Relaxed structures from a DFT study of Al on Sn's site in SnO2 (P42/mnm)

They can include metastable forms, forms that only their symmetry keeps from distorting, and reference structures, such as a clean host or a free molecule. Many lattices were held, and may come from another functional. Learned potentials proposed many of the starting structures, and made any amorphous part.

A supercell with the defect (1 Al, 80 O and 39 Sn atoms, charge +1, net moment 2 μB), relaxed in HSE06:
120
Lattice="9.5191 -4.7596 -6.4013 -4.7596 -9.5191 6.4013 -9.5191 4.7596 -6.4013" pbc="T T T"
O 0.875 -0.878 -11.33
O 1.43 -3.268 -9.611
O -1.464 -1.432 -9.633
Sn 0.082 -0.082 -9.608
O -3.269 1.436 -9.633
O -3.853 -5.683 -7.992
O -0.922 -3.816 -8.004
O 3.847 -3.847 -8.006
Sn -2.379 -2.359 -7.989
Sn 2.393 -2.394 -7.999
O -3.837 -0.91 -8.004
O 0.938 -0.939 -7.981
O -5.679 0.936 -8.009
O -3.343 -8.079 -6.383
O -1.466 -6.215 -6.405
O 3.305 -6.222 -6.399
Sn -4.758 -4.75 -6.396
Sn -0.002 -4.756 -6.403
Sn 4.741 -4.757 -6.396
O -3.302 -3.291 -6.402
O 1.467 -3.308 -6.397
O 6.222 -3.315 -6.374
O -6.227 -1.449 -6.401
O -1.451 -1.444 -6.403
Sn -4.776 0.017 -6.4
O -8.055 1.438 -6.403
O -3.288 1.446 -6.406
O -5.64 -8.582 -4.946
O -0.909 -8.607 -4.8
O 3.85 -8.591 -4.803
Sn -2.37 -7.152 -4.814
Sn 7.091 -7.184 -4.755
Sn -7.225 -7.052 -4.808
Sn 2.372 -7.142 -4.8
O -3.842 -5.691 -4.806
O 0.915 -5.683 -4.802
O 5.715 -5.675 -4.815
O -5.696 -3.843 -4.8
O -0.924 -3.831 -4.803
O 3.842 -3.833 -4.794
Sn -7.145 -2.374 -4.799
Sn -2.375 -2.366 -4.816
Sn 2.369 -2.367 -4.795
O -8.61 -0.914 -4.791
O -3.838 -0.917 -4.806
O 0.912 -0.913 -4.775
O -5.684 0.938 -4.792
Sn -7.165 2.405 -4.817
O -1.486 -10.961 -3.207
Sn 0.016 -9.54 -3.197
Sn 4.741 -9.531 -3.19
O -3.33 -8.064 -3.226
O 1.465 -8.069 -3.199
O 6.207 -8.065 -3.167
O -6.204 -6.25 -3.224
O -1.473 -6.211 -3.203
O 3.308 -6.22 -3.206
Sn -4.767 -4.77 -3.212
Sn -0.003 -4.754 -3.206
Sn 4.753 -4.756 -3.198
Sn -9.551 -4.73 -3.185
O -8.069 -3.293 -3.198
O -3.316 -3.309 -3.233
O 1.447 -3.291 -3.194
O -6.207 -1.459 -3.196
O -1.464 -1.463 -3.192
O -10.991 -1.441 -3.193
Sn -9.527 0.01 -3.197
Sn -4.752 0.001 -3.206
O -3.275 1.433 -3.18
Sn 0 -0.003 -3.138
Sn -2.413 -2.416 -1.655
Sn 2.426 -11.946 -1.579
O 0.928 -10.464 -1.589
O -5.658 -8.626 -1.639
O -0.934 -8.596 -1.618
O 3.832 -8.598 -1.595
Sn -7.125 -7.164 -1.606
Sn -2.386 -7.136 -1.606
Sn 2.378 -7.138 -1.601
O -8.585 -5.687 -1.616
O -3.833 -5.667 -1.604
O 0.91 -5.682 -1.612
O -10.451 -3.833 -1.578
O -5.672 -3.836 -1.604
O -0.919 -3.804 -1.585
Sn -11.921 -2.382 -1.587
Sn -7.143 -2.378 -1.601
Sn 2.364 -2.362 -1.593
O -8.595 -0.909 -1.602
O -3.799 -0.913 -1.575
O 0.914 -0.903 -1.512
Al -14.066 -4.7 -0.092
O -1.457 -10.979 0.003
O 3.289 -10.967 0.022
Sn -4.758 -9.505 0.017
Sn -0.02 -9.5 -0.016
O -3.308 -8.048 -0.003
O 1.444 -8.048 0
O -10.956 -6.23 0
O -6.204 -6.239 -0.004
O -1.466 -6.207 -0.003
Sn -9.503 -4.776 0.002
Sn -4.769 -4.765 -0.002
Sn 0.008 -4.773 -0.003
O -8.053 -3.308 -0.002
O -3.274 -3.268 -0.007
O -1.362 -1.326 0.012
O 0.877 -10.399 1.607
O -5.677 -8.605 1.63
O -0.937 -8.582 1.598
Sn -7.132 -7.158 1.607
Sn -2.386 -7.13 1.606
O -8.58 -5.696 1.605
O -3.827 -5.654 1.6
O -0.92 -3.794 1.577
O -1.472 -10.963 3.207
O -3.308 -8.055 3.212
O -6.203 -6.246 3.214
O -5.627 -8.648 4.925
